Relaxed surfaces of CrSe2 (P-3m1)

Miller indices refer to the conventional cell with roughly a = 3.5 Å, c = 6.0 Å. A slab's termination, or an adsorbate's site, needn't be the most stable one. Unless it was free, the lattice is the bulk crystal's, which may come from another functional.

A (0001) slab (3 Cr and 6 Se atoms, net moment 6.8 μB), relaxed in r2SCAN+rVV10:
9
Lattice="3.5163 0 0 -1.7581 3.0452 0 0 0 28.4987" pbc="T T F"
Se 1.758 1.015 7.128
Cr 0 0 8.579
Se 0 2.03 10.023
Se 1.758 1.015 12.818
Cr 0 0 14.249
Se 0 2.03 15.68
Se 1.758 1.015 18.475
Cr 0 0 19.919
Se 0 2.03 21.371
